Relaxed structures: P63/mmc K3Sb(0001) on P63/mmc K3Bi(0001)

1 cell of K3Sb(0001) on 1 of K3Bi(0001), with [1-210] along [11-20]; the film is strained by +1.6% and +1.6% in the plane and −0.3% along its normal. The learned potential PET-MAD placed the film on the substrate, for up to three pairs of terminations. DFT then relaxed up to 6 Å on each side of the interface, with the rest of the substrate held and the rest of the film rigid, and the same atoms of each slab alone.

The interface (5 Bi, 30 K and 5 Sb atoms), relaxed in r2SCAN+rVV10:
40
Lattice="6.1286 0 0 -3.0643 5.3075 0 0 0 67.2" pbc="T T F"
K 0.005 3.541 7.587
K 0.007 0.003 9.427
Bi 3.071 1.774 9.354
K -0.004 3.537 11.234
K 3.064 1.769 13.038
K 0 0 14.853
Bi 0 3.538 14.853
K 3.064 1.769 16.668
K 0 3.538 18.466
K 0 0 20.281
Bi 3.064 1.769 20.281
K 0 3.538 22.096
K 3.064 1.769 23.894
K 0 0 25.709
Bi 0 3.538 25.709
K 3.064 1.769 27.524
K 0.005 3.516 29.333
K 3.063 5.266 31.138
Bi 3.064 1.73 31.151
K 0.013 3.467 32.976
K 3.091 1.687 34.772
Sb 0.017 3.42 36.537
K 3.084 5.182 36.523
K 3.094 1.627 38.312
K 0.029 3.39 40.081
Sb 3.093 1.621 41.861
K 3.093 5.159 41.861
K 0.029 3.39 43.64
K 3.093 1.621 45.409
Sb 0.029 3.39 47.189
K 3.093 5.159 47.189
K 3.093 1.621 48.968
K 0.029 3.39 50.738
Sb 3.093 1.621 52.517
K 3.093 5.159 52.517
K 0.029 3.39 54.297
K 3.093 1.611 56.057
K 3.097 5.161 57.836
Sb 0.028 3.401 57.899
K 3.095 1.624 59.613

The strained slab of P63/mmc K3Sb(0001) alone (15 K and 5 Sb atoms), relaxed in r2SCAN+rVV10:
20
Lattice="6.1286 0 0 -3.0643 5.3075 0 0 0 38.4" pbc="T T F"
K 3.094 1.637 6.769
Sb 0.027 3.406 8.482
K 3.092 5.162 8.546
K 3.097 1.621 10.339
K 0.029 3.39 12.098
Sb 3.093 1.621 13.878
K 3.093 5.159 13.878
K 0.029 3.39 15.657
K 3.093 1.621 17.427
Sb 0.029 3.39 19.206
K 3.093 5.159 19.206
K 3.093 1.621 20.986
K 0.029 3.39 22.755
Sb 3.093 1.621 24.534
K 3.093 5.159 24.534
K 0.029 3.39 26.314
K 3.093 1.611 28.075
Sb 0.028 3.401 29.917
K 3.097 5.161 29.854
K 3.095 1.624 31.63
